Relaxed structures from a DFT study of these cases:
- Zn in place of one Ir atom 0.6 Å below the Si-terminated IrSi(011) surface; axes b < a < c
- Zn in place of one Ir atom 0.8 Å below the Si-terminated IrSi(011) surface; axes b < a < c
- Zn in place of one Ir atom 3.5 Å below the Si-terminated IrSi(011) surface; axes b < a < c

They can include metastable forms, forms that only their symmetry keeps from distorting, and reference structures, such as a clean host or a free molecule. Many lattices were held, and may come from another functional. Learned potentials proposed many of the starting structures, and made any amorphous part.

A slab (31 Ir, 32 Si and 1 Zn atoms), relaxed in rev-vdW-DF2 with the first 20 atoms held:
64
Lattice="9.0045 0 0 -2.1388 8.7468 0 0 0 24.1" pbc="T T F"
Si 1.628 0.965 5.5
Si 7.384 2.563 5.5
Si 5.061 5.339 5.5
Si 1.812 6.936 5.5
Ir 3.87 0.513 6.288
Ir 8.356 0.492 6.288
Ir 2.784 4.865 6.288
Ir 7.303 4.887 6.288
Ir 0.675 2.987 6.55
Ir 5.194 3.008 6.55
Ir -0.377 7.381 6.55
Ir 4.108 7.36 6.55
Si 6.166 0.937 7.338
Si 2.918 2.535 7.338
Si 0.594 5.311 7.338
Si 6.351 6.908 7.338
Si 2.835 0.018 8.418
Si 8.591 1.615 8.418
Si 6.268 4.391 8.418
Si 3.02 5.989 8.418
Ir -0.495 3.928 9.218
Ir 3.997 3.917 9.212
Ir -1.569 8.292 9.219
Ir 2.94 8.301 9.219
Ir 1.891 2.033 9.453
Ir 6.405 2.049 9.472
Ir 0.843 6.413 9.469
Ir 5.331 6.406 9.45
Si 4.131 1.574 10.274
Si 1.813 4.34 10.28
Si -1.428 5.955 10.279
Si 5.248 8.722 10.269
Si 7.528 3.404 11.35
Si 4.288 4.996 11.337
Si 1.962 7.766 11.347
Si 0.861 0.605 11.354
Ir 4.198 7.305 12.142
Ir 0.74 2.919 12.18
Ir 5.245 2.953 12.2
Ir -0.291 7.292 12.202
Ir 3.176 1.03 12.412
Ir 7.661 1.049 12.394
Ir 2.103 5.399 12.43
Ir 6.595 5.429 12.405
Si 5.415 0.606 13.214
Si 3.032 3.322 13.174
Si -0.165 4.973 13.236
Si 6.501 7.739 13.206
Si 5.72 3.967 14.308
Si 3.236 6.735 14.268
Si -0.151 2.297 14.359
Si 0.055 8.4 14.366
Ir 6.564 1.843 15.136
Ir 2.272 2.091 15.102
Ir 1.038 6.178 15.143
Ir 5.487 6.224 15.102
Ir 8.967 0.037 15.307
Ir 7.863 4.386 15.317
Ir 2.282 8.745 15.277
Zn 3.438 4.666 15.684
Si 1.062 3.927 15.933
Si -1.192 6.724 15.881
Si 4.526 8.26 15.901
Si 4.433 2.247 16.058

A slab (31 Ir, 32 Si and 1 Zn atoms), relaxed in rev-vdW-DF2 with the first 20 atoms held:
64
Lattice="9.0045 0 0 -2.1388 8.7468 0 0 0 24.1" pbc="T T F"
Si 1.628 0.965 5.5
Si 7.384 2.563 5.5
Si 5.061 5.339 5.5
Si 1.812 6.936 5.5
Ir 3.87 0.513 6.288
Ir 8.356 0.492 6.288
Ir 2.784 4.865 6.288
Ir 7.303 4.887 6.288
Ir 0.675 2.987 6.55
Ir 5.194 3.008 6.55
Ir -0.377 7.381 6.55
Ir 4.108 7.36 6.55
Si 6.166 0.937 7.338
Si 2.918 2.535 7.338
Si 0.594 5.311 7.338
Si 6.351 6.908 7.338
Si 2.835 0.018 8.418
Si 8.591 1.615 8.418
Si 6.268 4.391 8.418
Si 3.02 5.989 8.418
Ir -0.489 3.928 9.228
Ir 3.991 3.921 9.227
Ir -1.566 8.287 9.223
Ir 2.955 8.303 9.234
Ir 6.396 2.07 9.443
Ir 5.336 6.4 9.44
Ir 1.895 2.028 9.458
Ir 0.833 6.423 9.467
Si 7.4 -0.001 10.249
Si 4.143 1.592 10.268
Si 1.806 4.345 10.267
Si -1.44 5.956 10.26
Si 7.502 3.405 11.347
Si 1.894 7.782 11.339
Si 0.828 0.627 11.353
Si 4.267 4.983 11.358
Ir 4.155 7.341 12.021
Ir 0.739 2.954 12.139
Ir 5.265 2.947 12.233
Ir -0.338 7.316 12.189
Ir 3.136 1.071 12.379
Ir 7.664 1.054 12.39
Ir 2.051 5.46 12.409
Ir 6.545 5.456 12.385
Si 5.389 0.596 13.14
Si -0.223 4.976 13.15
Si 3.024 3.377 13.208
Si 6.429 7.726 13.232
Si 3.346 6.746 14.226
Si -0.204 2.403 14.327
Si -0.011 8.403 14.303
Si 5.678 4.07 14.373
Ir 6.523 1.881 15.014
Ir 2.117 1.942 15.088
Ir 5.541 6.32 15.174
Ir 2.234 8.74 15.201
Ir 8.956 0.098 15.296
Ir 3.321 4.516 15.263
Ir -1.011 4.582 15.341
Zn 1.13 6.286 15.263
Si 4.35 2.404 15.822
Si 4.481 8.35 15.875
Si 1.112 3.839 15.998
Si -1.368 6.803 16.133

A slab (31 Ir, 32 Si and 1 Zn atoms), relaxed in rev-vdW-DF2 with the first 20 atoms held:
64
Lattice="9.0045 0 0 -2.1388 8.7468 0 0 0 24.1" pbc="T T F"
Si 1.628 0.965 5.5
Si 7.384 2.563 5.5
Si 5.061 5.339 5.5
Si 1.812 6.936 5.5
Ir 3.87 0.513 6.288
Ir 8.356 0.492 6.288
Ir 2.784 4.865 6.288
Ir 7.303 4.887 6.288
Ir 0.675 2.987 6.55
Ir 5.194 3.008 6.55
Ir -0.377 7.381 6.55
Ir 4.108 7.36 6.55
Si 6.166 0.937 7.338
Si 2.918 2.535 7.338
Si 0.594 5.311 7.338
Si 6.351 6.908 7.338
Si 2.835 0.018 8.418
Si 8.591 1.615 8.418
Si 6.268 4.391 8.418
Si 3.02 5.989 8.418
Ir -0.492 3.924 9.207
Ir 4.011 3.936 9.238
Ir -1.568 8.283 9.196
Ir 2.915 8.321 9.234
Ir 1.912 2.032 9.49
Ir 6.438 2.037 9.46
Ir 0.832 6.409 9.464
Ir 5.313 6.421 9.458
Si 4.179 1.631 10.216
Si 1.796 4.33 10.312
Si -1.438 5.934 10.292
Si 5.243 8.708 10.288
Si 0.836 0.563 11.318
Si 2.07 7.593 11.325
Si 7.628 3.35 11.376
Si 4.343 4.97 11.379
Ir 5.237 2.783 12.161
Ir -0.186 7.362 12.206
Ir 0.891 2.833 12.282
Ir 4.259 7.265 12.303
Ir 7.715 1.032 12.402
Ir 2.117 5.396 12.438
Ir 6.681 5.353 12.433
Zn 3.056 1.041 12.508
Si 6.59 7.707 13.233
Si 5.562 0.602 13.346
Si 3.15 3.403 13.258
Si -0.118 4.905 13.285
Si -0.131 2.244 14.424
Si 5.704 3.888 14.381
Si 3.28 6.619 14.442
Si 0.092 8.233 14.458
Ir 2.211 1.855 14.989
Ir 5.619 6.233 15.047
Ir 6.639 1.758 15.218
Ir 1.043 6.123 15.177
Ir -2.106 8.726 15.342
Ir 2.317 8.692 15.331
Ir 7.92 4.29 15.369
Ir 3.483 4.364 15.369
Si 4.429 2.278 15.926
Si 1.19 3.834 15.921
Si -1.166 6.628 15.949
Si 4.606 8.209 15.926
